Relaxed structures: ZrNbAs

Biaxial strain was applied to ZrNbAs in the (001) plane. Positive strain is tensile. Indices refer to the conventional cell of the ordered crystal (I4/mmm). The atoms and the rest of the lattice relaxed, so that the only stress is the imposed one.

ZrNbAs (I4/mmm), relaxed in optB88-vdW (VASP):
{"group": "I4/mmm", "cell": {"a": 3.928, "c": 14.56}, "sites": [["As", "4e", 0, 0, 0.3622], ["Nb", "4c", 0, 0.5, 0], ["Zr", "4e", 0, 0, 0.1723]]}

ZrNbAs (I4/mmm), relaxed in HISS (our DFT code):
{"group": "I4/mmm", "cell": {"a": 3.879, "c": 14.437}, "sites": [["As", "4e", 0, 0, 0.3642], ["Nb", "4c", 0, 0.5, 0], ["Zr", "4e", 0, 0, 0.1735]]}

ZrNbAs (I4/mmm), -1.6% biaxial strain in the (001) plane, relaxed in r2SCAN (our DFT code):
{"group": "I4/mmm", "cell": {"a": 3.843, "c": 14.691}, "sites": [["As", "4e", 0, 0, 0.3639], ["Nb", "4c", 0, 0.5, 0], ["Zr", "4e", 0, 0, 0.1753]]}

ZrNbAs (I4/mmm), -1.6% biaxial strain in the (001) plane, relaxed in PBEsol (our DFT code):
{"group": "I4/mmm", "cell": {"a": 3.807, "c": 14.571}, "sites": [["As", "4e", 0, 0, 0.3641], ["Nb", "4c", 0, 0.5, 0], ["Zr", "4e", 0, 0, 0.1756]]}

ZrNbAs (I4/mmm), -1.6% biaxial strain in the (001) plane, relaxed in TM (VASP):
{"group": "I4/mmm", "cell": {"a": 3.821, "c": 14.615}, "sites": [["As", "4e", 0, 0, 0.3648], ["Nb", "4c", 0, 0.5, 0], ["Zr", "4e", 0, 0, 0.1758]]}

ZrNbAs (I4/mmm), -1.6% biaxial strain in the (001) plane, relaxed in HSE06 (our DFT code):
{"group": "I4/mmm", "cell": {"a": 3.826, "c": 14.625}, "sites": [["As", "4e", 0, 0, 0.3647], ["Nb", "4c", 0, 0.5, 0], ["Zr", "4e", 0, 0, 0.1756]]}

ZrNbAs (I4/mmm), -1.6% biaxial strain in the (001) plane, relaxed in HISS (our DFT code):
{"group": "I4/mmm", "cell": {"a": 3.817, "c": 14.604}, "sites": [["As", "4e", 0, 0, 0.3649], ["Nb", "4c", 0, 0.5, 0], ["Zr", "4e", 0, 0, 0.1759]]}

ZrNbAs (I4/mmm), -0.8% biaxial strain in the (001) plane, relaxed in r2SCAN (our DFT code):
{"group": "I4/mmm", "cell": {"a": 3.875, "c": 14.59}, "sites": [["As", "4e", 0, 0, 0.3634], ["Nb", "4c", 0, 0.5, 0], ["Zr", "4e", 0, 0, 0.1739]]}

ZrNbAs (I4/mmm), -0.8% biaxial strain in the (001) plane, relaxed in PBEsol (our DFT code):
{"group": "I4/mmm", "cell": {"a": 3.838, "c": 14.478}, "sites": [["As", "4e", 0, 0, 0.3638], ["Nb", "4c", 0, 0.5, 0], ["Zr", "4e", 0, 0, 0.1743]]}

ZrNbAs (I4/mmm), -0.8% biaxial strain in the (001) plane, relaxed in TM (VASP):
{"group": "I4/mmm", "cell": {"a": 3.852, "c": 14.526}, "sites": [["As", "4e", 0, 0, 0.3645], ["Nb", "4c", 0, 0.5, 0], ["Zr", "4e", 0, 0, 0.1746]]}

ZrNbAs (I4/mmm), -0.8% biaxial strain in the (001) plane, relaxed in HSE06 (our DFT code):
{"group": "I4/mmm", "cell": {"a": 3.857, "c": 14.521}, "sites": [["As", "4e", 0, 0, 0.3642], ["Nb", "4c", 0, 0.5, 0], ["Zr", "4e", 0, 0, 0.1739]]}

ZrNbAs (I4/mmm), -0.8% biaxial strain in the (001) plane, relaxed in HISS (our DFT code):
{"group": "I4/mmm", "cell": {"a": 3.848, "c": 14.504}, "sites": [["As", "4e", 0, 0, 0.3643], ["Nb", "4c", 0, 0.5, 0], ["Zr", "4e", 0, 0, 0.1743]]}

ZrNbAs (I4/mmm), +0.8% biaxial strain in the (001) plane, relaxed in r2SCAN (our DFT code):
{"group": "I4/mmm", "cell": {"a": 3.937, "c": 14.446}, "sites": [["As", "4e", 0, 0, 0.3634], ["Nb", "4c", 0, 0.5, 0], ["Zr", "4e", 0, 0, 0.172]]}

ZrNbAs (I4/mmm), +0.8% biaxial strain in the (001) plane, relaxed in PBEsol (our DFT code):
{"group": "I4/mmm", "cell": {"a": 3.9, "c": 14.323}, "sites": [["As", "4e", 0, 0, 0.3637], ["Nb", "4c", 0, 0.5, 0], ["Zr", "4e", 0, 0, 0.1722]]}

ZrNbAs (I4/mmm), +0.8% biaxial strain in the (001) plane, relaxed in TM (VASP):
{"group": "I4/mmm", "cell": {"a": 3.914, "c": 14.376}, "sites": [["As", "4e", 0, 0, 0.3644], ["Nb", "4c", 0, 0.5, 0], ["Zr", "4e", 0, 0, 0.1726]]}

ZrNbAs (I4/mmm), +0.8% biaxial strain in the (001) plane, relaxed in HSE06 (our DFT code):
{"group": "I4/mmm", "cell": {"a": 3.919, "c": 14.387}, "sites": [["As", "4e", 0, 0, 0.3641], ["Nb", "4c", 0, 0.5, 0], ["Zr", "4e", 0, 0, 0.1723]]}

ZrNbAs (I4/mmm), +0.8% biaxial strain in the (001) plane, relaxed in HISS (our DFT code):
{"group": "I4/mmm", "cell": {"a": 3.91, "c": 14.375}, "sites": [["As", "4e", 0, 0, 0.3642], ["Nb", "4c", 0, 0.5, 0], ["Zr", "4e", 0, 0, 0.1728]]}

ZrNbAs (I4/mmm), +1.6% biaxial strain in the (001) plane, relaxed in r2SCAN (our DFT code):
{"group": "I4/mmm", "cell": {"a": 3.968, "c": 14.377}, "sites": [["As", "4e", 0, 0, 0.3634], ["Nb", "4c", 0, 0.5, 0], ["Zr", "4e", 0, 0, 0.1711]]}

ZrNbAs (I4/mmm), +1.6% biaxial strain in the (001) plane, relaxed in PBEsol (our DFT code):
{"group": "I4/mmm", "cell": {"a": 3.931, "c": 14.257}, "sites": [["As", "4e", 0, 0, 0.3639], ["Nb", "4c", 0, 0.5, 0], ["Zr", "4e", 0, 0, 0.1713]]}

ZrNbAs (I4/mmm), +1.6% biaxial strain in the (001) plane, relaxed in optB88-vdW (VASP):
{"group": "I4/mmm", "cell": {"a": 3.991, "c": 14.42}, "sites": [["As", "4e", 0, 0, 0.3624], ["Nb", "4c", 0, 0.5, 0], ["Zr", "4e", 0, 0, 0.1705]]}

ZrNbAs (I4/mmm), +1.6% biaxial strain in the (001) plane, relaxed in TM (VASP):
{"group": "I4/mmm", "cell": {"a": 3.945, "c": 14.311}, "sites": [["As", "4e", 0, 0, 0.3645], ["Nb", "4c", 0, 0.5, 0], ["Zr", "4e", 0, 0, 0.1718]]}

ZrNbAs (I4/mmm), +1.6% biaxial strain in the (001) plane, relaxed in HSE06 (our DFT code):
{"group": "I4/mmm", "cell": {"a": 3.951, "c": 14.321}, "sites": [["As", "4e", 0, 0, 0.3642], ["Nb", "4c", 0, 0.5, 0], ["Zr", "4e", 0, 0, 0.1715]]}

ZrNbAs (I4/mmm), +1.6% biaxial strain in the (001) plane, relaxed in HISS (our DFT code):
{"group": "I4/mmm", "cell": {"a": 3.941, "c": 14.31}, "sites": [["As", "4e", 0, 0, 0.3643], ["Nb", "4c", 0, 0.5, 0], ["Zr", "4e", 0, 0, 0.172]]}

ZrNbAs (I4/mmm), +1.6% biaxial strain in the (001) plane, other dimensions held, relaxed in r2SCAN (our DFT code):
{"group": "I4/mmm", "cell": {"a": 3.968, "c": 14.513}, "sites": [["As", "4e", 0, 0, 0.3636], ["Nb", "4c", 0, 0.5, 0], ["Zr", "4e", 0, 0, 0.1715]]}

ZrNbAs (I4/mmm), +1.6% biaxial strain in the (001) plane, other dimensions held, relaxed in PBEsol (our DFT code):
{"group": "I4/mmm", "cell": {"a": 3.931, "c": 14.394}, "sites": [["As", "4e", 0, 0, 0.364], ["Nb", "4c", 0, 0.5, 0], ["Zr", "4e", 0, 0, 0.1717]]}

ZrNbAs (I4/mmm), +1.6% biaxial strain in the (001) plane, other dimensions held, relaxed in TM (VASP):
{"group": "I4/mmm", "cell": {"a": 3.945, "c": 14.441}, "sites": [["As", "4e", 0, 0, 0.3647], ["Nb", "4c", 0, 0.5, 0], ["Zr", "4e", 0, 0, 0.1721]]}

ZrNbAs (I4/mmm), +1.6% biaxial strain in the (001) plane, other dimensions held, relaxed in HSE06 (our DFT code):
{"group": "I4/mmm", "cell": {"a": 3.951, "c": 14.447}, "sites": [["As", "4e", 0, 0, 0.3643], ["Nb", "4c", 0, 0.5, 0], ["Zr", "4e", 0, 0, 0.1718]]}

ZrNbAs (I4/mmm), +1.6% biaxial strain in the (001) plane, other dimensions held, relaxed in HISS (our DFT code):
{"group": "I4/mmm", "cell": {"a": 3.941, "c": 14.439}, "sites": [["As", "4e", 0, 0, 0.3644], ["Nb", "4c", 0, 0.5, 0], ["Zr", "4e", 0, 0, 0.1723]]}
